Relaxed structures: GaCl2Br

Hydrostatic pressure was applied to GaCl2Br. The atoms and the lattice relaxed at each pressure.

GaCl2Br (C2/m), relaxed in r2SCAN+D3(BJ) (our DFT code) (doubtful):
{"group": "C2/m", "cell": {"a": 11.947, "b": 6.972, "c": 7.156, "beta": 124.95}, "sites": [["Br", "4i", 0.1899, 0, 0.5724], ["Cl", "4g", 0, 0.2341, 0], ["Cl", "4i", 0.1806, 0.5, 0.812], ["Ga", "4i", 0.1572, 0, 0.2278]]}

GaCl2Br (C2/m), relaxed in rVV10 (our DFT code):
{"group": "C2/m", "cell": {"a": 11.832, "b": 6.955, "c": 7.05, "beta": 124.33}, "sites": [["Br", "4i", 0.1905, 0, 0.5872], ["Cl", "4g", 0, 0.2381, 0], ["Cl", "4i", 0.1728, 0.5, 0.806], ["Ga", "4i", 0.1605, 0, 0.2346]]}

GaCl2Br (C2/m), relaxed in PBEsol+D3(BJ) (VASP):
{"group": "C2/m", "cell": {"a": 11.687, "b": 6.727, "c": 6.966, "beta": 125.03}, "sites": [["Br", "4i", 0.1915, 0, 0.586], ["Cl", "4g", 0, 0.2413, 0], ["Cl", "4i", 0.173, 0.5, 0.8057], ["Ga", "4i", 0.1609, 0, 0.2336]]}

GaCl2Br (C2/m), relaxed in HSE06+D3 (VASP):
{"group": "C2/m", "cell": {"a": 12.035, "b": 7.349, "c": 7.289, "beta": 125.03}, "sites": [["Br", "4i", 0.187, 0, 0.5632], ["Cl", "4g", 0, 0.2225, 0], ["Cl", "4i", 0.1819, 0.5, 0.8088], ["Ga", "4i", 0.1556, 0, 0.2259]]}

GaCl2Br (C2/m), relaxed in LDA (CP2K):
{"group": "C2/m", "cell": {"a": 11.688, "b": 6.667, "c": 6.922, "beta": 124.75}, "sites": [["Br", "4i", 0.1938, 0, 0.5878], ["Cl", "4g", 0, 0.2427, 0], ["Cl", "4i", 0.176, 0.5, 0.8157], ["Ga", "4i", 0.1609, 0, 0.2313]]}

GaCl2Br (C2/m), at 1.5 GPa, relaxed in r2SCAN+D3(BJ) (our DFT code):
{"group": "C2/m", "cell": {"a": 11.49, "b": 6.666, "c": 6.92, "beta": 124.73}, "sites": [["Br", "4i", 0.1885, 0, 0.585], ["Cl", "4g", 0, 0.2425, 0], ["Cl", "4i", 0.1673, 0.5, 0.7993], ["Ga", "4i", 0.1619, 0, 0.2351]]}

GaCl2Br (C2/m), at 1.5 GPa, relaxed in rVV10 (our DFT code):
{"group": "C2/m", "cell": {"a": 11.47, "b": 6.709, "c": 6.84, "beta": 124.15}, "sites": [["Br", "4i", 0.1888, 0, 0.5989], ["Cl", "4g", 0, 0.2446, 0], ["Cl", "4i", 0.1619, 0.5, 0.7932], ["Ga", "4i", 0.1638, 0, 0.2412]]}

GaCl2Br (C2/m), at 1.5 GPa, relaxed in PBEsol+D3(BJ) (VASP):
{"group": "C2/m", "cell": {"a": 11.329, "b": 6.485, "c": 6.769, "beta": 124.88}, "sites": [["Br", "4i", 0.19, 0, 0.5963], ["Cl", "4g", 0, 0.2478, 0], ["Cl", "4i", 0.1624, 0.5, 0.7961], ["Ga", "4i", 0.1649, 0, 0.2396]]}

GaCl2Br (C2/m), at 1.5 GPa, relaxed in HSE06+D3 (VASP):
{"group": "C2/m", "cell": {"a": 11.496, "b": 6.815, "c": 6.96, "beta": 124.62}, "sites": [["Br", "4i", 0.1869, 0, 0.5816], ["Cl", "4g", 0, 0.2375, 0], ["Cl", "4i", 0.1671, 0.5, 0.7961], ["Ga", "4i", 0.161, 0, 0.2346]]}

GaCl2Br (C2/m), at 3 GPa, relaxed in r2SCAN+D3(BJ) (our DFT code):
{"group": "C2/m", "cell": {"a": 11.271, "b": 6.511, "c": 6.769, "beta": 124.61}, "sites": [["Br", "4i", 0.1878, 0, 0.5932], ["Cl", "4g", 0, 0.2464, 0], ["Cl", "4i", 0.1611, 0.5, 0.7931], ["Ga", "4i", 0.1641, 0, 0.2391]]}

GaCl2Br (C2/m), at 3 GPa, relaxed in rVV10 (our DFT code):
{"group": "C2/m", "cell": {"a": 11.277, "b": 6.569, "c": 6.695, "beta": 123.97}, "sites": [["Br", "4i", 0.188, 0, 0.607], ["Cl", "4g", 0, 0.248, 0], ["Cl", "4i", 0.1564, 0.5, 0.7865], ["Ga", "4i", 0.1654, 0, 0.245]]}

GaCl2Br (C2/m), at 3 GPa, relaxed in PBEsol+D3(BJ) (VASP):
{"group": "C2/m", "cell": {"a": 11.137, "b": 6.35, "c": 6.642, "beta": 124.85}, "sites": [["Br", "4i", 0.189, 0, 0.6031], ["Cl", "4g", 0, 0.2511, 0], ["Cl", "4i", 0.1567, 0.5, 0.7909], ["Ga", "4i", 0.1673, 0, 0.2434]]}

GaCl2Br (C2/m), at 3 GPa, relaxed in HSE06+D3 (VASP):
{"group": "C2/m", "cell": {"a": 11.274, "b": 6.592, "c": 6.792, "beta": 124.49}, "sites": [["Br", "4i", 0.1867, 0, 0.591], ["Cl", "4g", 0, 0.2436, 0], ["Cl", "4i", 0.1609, 0.5, 0.7907], ["Ga", "4i", 0.1635, 0, 0.2387]]}

GaCl2Br (C2/m), at 4.5 GPa, relaxed in r2SCAN+D3(BJ) (our DFT code):
{"group": "C2/m", "cell": {"a": 11.122, "b": 6.402, "c": 6.658, "beta": 124.54}, "sites": [["Br", "4i", 0.1872, 0, 0.599], ["Cl", "4g", 0, 0.249, 0], ["Cl", "4i", 0.1569, 0.5, 0.7889], ["Ga", "4i", 0.1658, 0, 0.242]]}

GaCl2Br (C2/m), at 4.5 GPa, relaxed in rVV10 (our DFT code):
{"group": "C2/m", "cell": {"a": 11.127, "b": 6.476, "c": 6.565, "beta": 123.65}, "sites": [["Br", "4i", 0.1876, 0, 0.615], ["Cl", "4g", 0, 0.25, 0], ["Cl", "4i", 0.1527, 0.5, 0.7808], ["Ga", "4i", 0.166, 0, 0.248]]}

GaCl2Br (C2/m), at 4.5 GPa, relaxed in PBEsol+D3(BJ) (VASP):
{"group": "C2/m", "cell": {"a": 11.001, "b": 6.251, "c": 6.545, "beta": 124.83}, "sites": [["Br", "4i", 0.1882, 0, 0.6081], ["Cl", "4g", 0, 0.2532, 0], ["Cl", "4i", 0.1529, 0.5, 0.7874], ["Ga", "4i", 0.1689, 0, 0.2462]]}

GaCl2Br (C2/m), at 4.5 GPa, relaxed in HSE06+D3 (VASP):
{"group": "C2/m", "cell": {"a": 11.118, "b": 6.45, "c": 6.682, "beta": 124.44}, "sites": [["Br", "4i", 0.1865, 0, 0.5973], ["Cl", "4g", 0, 0.2472, 0], ["Cl", "4i", 0.1567, 0.5, 0.7871], ["Ga", "4i", 0.1653, 0, 0.2418]]}

GaCl2Br (C2/m), at 6 GPa, relaxed in r2SCAN+D3(BJ) (our DFT code) (doubtful):
{"group": "C2/m", "cell": {"a": 11.006, "b": 6.318, "c": 6.563, "beta": 124.45}, "sites": [["Br", "4i", 0.1867, 0, 0.6042], ["Cl", "4g", 0, 0.2508, 0], ["Cl", "4i", 0.1538, 0.5, 0.7857], ["Ga", "4i", 0.1669, 0, 0.2443]]}

GaCl2Br (C2/m), at 6 GPa, relaxed in rVV10 (our DFT code):
{"group": "C2/m", "cell": {"a": 10.999, "b": 6.409, "c": 6.441, "beta": 123.18}, "sites": [["Br", "4i", 0.1874, 0, 0.6231], ["Cl", "4g", 0, 0.2514, 0], ["Cl", "4i", 0.1499, 0.5, 0.7749], ["Ga", "4i", 0.1658, 0, 0.2507]]}

GaCl2Br (C2/m), at 6 GPa, relaxed in PBEsol+D3(BJ) (VASP):
{"group": "C2/m", "cell": {"a": 10.895, "b": 6.172, "c": 6.471, "beta": 124.87}, "sites": [["Br", "4i", 0.1875, 0, 0.6117], ["Cl", "4g", 0, 0.2548, 0], ["Cl", "4i", 0.1499, 0.5, 0.785], ["Ga", "4i", 0.1704, 0, 0.2485]]}

GaCl2Br (C2/m), at 6 GPa, relaxed in HSE06+D3 (VASP):
{"group": "C2/m", "cell": {"a": 11.001, "b": 6.347, "c": 6.58, "beta": 124.37}, "sites": [["Br", "4i", 0.1863, 0, 0.603], ["Cl", "4g", 0, 0.2497, 0], ["Cl", "4i", 0.1537, 0.5, 0.7842], ["Ga", "4i", 0.1666, 0, 0.2442]]}

GaCl2Br (C2/m), at 6 GPa, relaxed in LDA (CP2K):
{"group": "C2/m", "cell": {"a": 10.887, "b": 6.176, "c": 6.492, "beta": 124.96}, "sites": [["Br", "4i", 0.1874, 0, 0.6096], ["Cl", "4g", 0, 0.2546, 0], ["Cl", "4i", 0.1493, 0.5, 0.786], ["Ga", "4i", 0.1709, 0, 0.2474]]}
